Relaxed crystal structures

LuNiH3 (Cmcm), relaxed in r2SCAN:
{"group": "Cmcm", "cell": {"a": 3.608, "b": 10.826, "c": 4.411}, "sites": [["Lu", "4c", 0, 0.1338, 0.25], ["Ni", "4c", 0, 0.4211, 0.25], ["H", "4c", 0, 0.9281, 0.25], ["H", "8f", 0, 0.3145, 0.5008]]}

LuMnRhPd (F-43m), relaxed in r2SCAN:
{"group": "F-43m", "cell": {"a": 6.458}, "sites": [["Lu", "4a", 0, 0, 0], ["Mn", "4b", 0.5, 0.5, 0.5], ["Rh", "4c", 0.25, 0.25, 0.25], ["Pd", "4d", 0.75, 0.75, 0.75]]}

Lu2Mn3Ni14 (R-3m), relaxed in r2SCAN:
{"group": "R-3m", "cell": {"a": 8.27, "c": 12.114}, "sites": [["Lu", "6c", 0, 0, 0.3436], ["Ni", "6c", 0, 0, 0.0984], ["Mn", "9d", 0.5, 0, 0.5], ["Ni", "18f", 0.293, 0, 0], ["Ni", "18h", 0.4989, 0.5011, 0.1549]]}

LuMn2Rh4Sn (P4/mmm), relaxed in r2SCAN:
{"group": "P4/mmm", "cell": {"a": 4.457, "c": 6.349}, "sites": [["Lu", "1a", 0, 0, 0], ["Sn", "1d", 0.5, 0.5, 0.5], ["Mn", "1c", 0.5, 0.5, 0], ["Mn", "1b", 0, 0, 0.5], ["Rh", "4i", 0, 0.5, 0.2574]]}

LuMnNi3Rh (R3m), relaxed in r2SCAN:
{"group": "R3m", "cell": {"a": 4.837, "c": 12.463}, "sites": [["Lu", "3a", 0, 0, 0], ["Mn", "3a", 0, 0, 0.243], ["Rh", "3a", 0, 0, 0.6253], ["Ni", "9b", 0.8326, 0.1674, 0.7931]]}

LuMnNi3Cu (R3m), relaxed in r2SCAN:
{"group": "R3m", "cell": {"a": 4.88, "c": 11.73}, "sites": [["Lu", "3a", 0, 0, 0], ["Mn", "3a", 0, 0, 0.2489], ["Cu", "3a", 0, 0, 0.6234], ["Ni", "9b", 0.832, 0.168, 0.7907]]}

LuMnNi4 (P63mc), relaxed in r2SCAN:
{"group": "P6_3mc", "cell": {"a": 4.829, "c": 7.871}, "sites": [["Lu", "2b", "1/3", "2/3", 0.0625], ["Mn", "2b", "1/3", "2/3", 0.4365], ["Ni", "2a", 0, 0, -0.0072], ["Ni", "6c", 0.8323, 0.1677, 0.2465]]}
